Relaxed structures: Cmme Pb2OClF(001) on P42/mnm TiO2(110)

1 cell of Pb2OClF(001) on 2 of TiO2(110), with [100] along [001]; the film is strained by +4.1% and +3.3% in the plane and −1.8% along its normal. The learned potential PET-MAD placed the film on the substrate, for up to three pairs of terminations. DFT then relaxed up to 6 Å on each side of the interface, with the rest of the substrate held and the rest of the film rigid, and the same atoms of each slab alone.

The interface (8 Cl, 8 F, 56 O, 16 Pb and 24 Ti atoms), relaxed in r2SCAN+rVV10:
112
Lattice="-5.9148 0 0 -2.9574 -6.4877 0 0 0 56" pbc="T T F"
O -5.905 -0.003 7.063
O -2.947 -0.003 7.063
Ti -7.375 -6.484 8.125
Ti -4.418 -6.484 8.125
O -7.389 -4.462 8.191
O -4.431 -4.462 8.191
O -4.43 -2.027 8.197
O -1.473 -2.027 8.197
Ti -5.911 -3.243 8.519
Ti -2.954 -3.243 8.519
O -5.915 -6.485 9.602
O -2.957 -6.485 9.602
O -5.915 -3.245 10.316
O -2.957 -3.245 10.316
Ti -5.903 -0.001 11.454
Ti -2.946 -0.001 11.454
O -7.394 -5.19 11.563
O -4.436 -5.19 11.563
O -4.437 -1.301 11.562
O -1.48 -1.301 11.562
Ti -4.437 -3.245 11.674
Ti -1.479 -3.245 11.674
O -5.915 -3.244 12.85
O -2.957 -3.244 12.85
O -2.957 0 13.554
O 0 0 13.554
O -7.394 -4.514 14.824
O -4.436 -4.514 14.824
Ti -5.915 -3.244 14.824
Ti -2.957 -3.244 14.824
O -4.436 -1.974 14.824
O -1.479 -1.974 14.824
Ti -4.436 0 14.824
Ti -1.479 0 14.824
O -2.957 0 16.094
O 0 0 16.094
O -5.915 -3.244 16.798
O -2.957 -3.244 16.798
O -7.394 -5.218 18.068
O -4.436 -5.218 18.068
Ti -4.436 -3.244 18.068
Ti -1.479 -3.244 18.068
O -4.436 -1.27 18.068
O -1.479 -1.27 18.068
Ti -2.957 0 18.068
Ti 0 0 18.068
O -5.915 -3.244 19.338
O -2.957 -3.244 19.338
O -2.957 0 20.042
O 0 0 20.042
Ti -4.444 -6.475 21.217
Ti -7.447 -6.468 21.281
O -7.386 -4.539 21.322
O -4.435 -4.537 21.317
O -4.435 -1.956 21.3
O -1.477 -1.956 21.301
Ti -5.932 -3.232 21.387
Ti -2.982 -3.223 21.387
O -5.905 -0.003 22.622
O -2.953 -0.031 22.552
O -5.901 -3.208 23.269
O -2.956 -3.224 23.269
Ti -2.957 -0.015 24.331
Ti -2.951 -6.445 24.554
O -7.337 -5.251 24.627
O -4.472 -5.252 24.631
Ti -1.481 -3.216 24.64
Ti -4.452 -3.231 24.735
O -4.405 -1.235 24.698
O -1.49 -1.222 24.728
O -5.945 -3.28 25.797
O -2.933 -3.312 25.8
F -2.888 -6.298 26.559
Pb -7.738 -4.635 28.026
Pb -1.644 -0.851 28.198
Cl -4.605 -2.528 28.404
O -6.135 -5.916 29.232
O -3.226 -5.918 29.339
Cl -1.664 -2.564 30.533
Pb -4.716 -4.581 30.551
Pb -4.64 -0.687 30.615
F -6.137 -5.822 32.176
F -3.201 -5.823 32.176
Pb -7.629 -4.517 33.738
Cl -4.673 -2.578 33.743
Pb -1.71 -0.641 33.755
O -6.152 -5.818 34.993
O -3.186 -5.82 34.993
Pb -4.669 -4.511 36.23
Cl -1.711 -2.584 36.223
Pb -4.666 -0.646 36.237
F -6.137 -5.822 37.806
F -3.201 -5.823 37.806
Pb -7.629 -4.517 39.368
Cl -4.673 -2.578 39.372
Pb -1.71 -0.641 39.384
O -6.152 -5.818 40.622
O -3.186 -5.82 40.623
Pb -4.669 -4.511 41.86
Cl -1.711 -2.584 41.853
Pb -4.666 -0.646 41.867
F -6.137 -5.822 43.436
F -3.201 -5.823 43.436
Pb -7.688 -4.51 45.033
Pb -1.655 -0.657 45.028
Cl -4.661 -2.549 45.064
O -6.152 -5.825 46.204
O -3.19 -5.828 46.398
Cl -1.711 -2.585 47.368
Pb -4.812 -4.541 47.532
Pb -4.517 -0.637 47.528
F -6.1 -5.859 48.914

The strained slab of Cmme Pb2OClF(001) alone (8 Cl, 8 F, 8 O and 16 Pb atoms), relaxed in r2SCAN+rVV10:
40
Lattice="-5.9148 0 0 -2.9574 -6.4877 0 0 0 35.84" pbc="T T F"
F -3.106 -5.864 6.849
Pb -7.734 -4.544 8.217
Pb -1.519 -0.639 8.218
Cl -4.646 -2.569 8.367
O -6.115 -5.829 9.347
O -3.158 -5.825 9.541
Pb -4.699 -4.514 10.705
Cl -1.682 -2.556 10.666
Pb -4.574 -0.658 10.706
F -6.11 -5.825 12.292
F -3.175 -5.826 12.292
Pb -7.602 -4.52 13.854
Cl -4.647 -2.581 13.859
Pb -1.683 -0.644 13.87
O -6.125 -5.821 15.109
O -3.159 -5.823 15.109
Pb -4.642 -4.513 16.346
Cl -1.684 -2.587 16.339
Pb -4.639 -0.649 16.353
F -6.11 -5.825 17.922
F -3.175 -5.826 17.922
Pb -7.602 -4.52 19.484
Cl -4.647 -2.581 19.488
Pb -1.683 -0.644 19.5
O -6.125 -5.821 20.738
O -3.159 -5.823 20.739
Pb -4.642 -4.513 21.976
Cl -1.684 -2.587 21.968
Pb -4.639 -0.649 21.983
F -6.11 -5.825 23.551
F -3.175 -5.826 23.552
Pb -7.661 -4.513 25.149
Pb -1.629 -0.659 25.144
Cl -4.634 -2.552 25.179
O -6.125 -5.827 26.32
O -3.164 -5.831 26.514
Cl -1.684 -2.588 27.484
Pb -4.785 -4.544 27.648
Pb -4.49 -0.64 27.644
F -6.073 -5.862 29.03
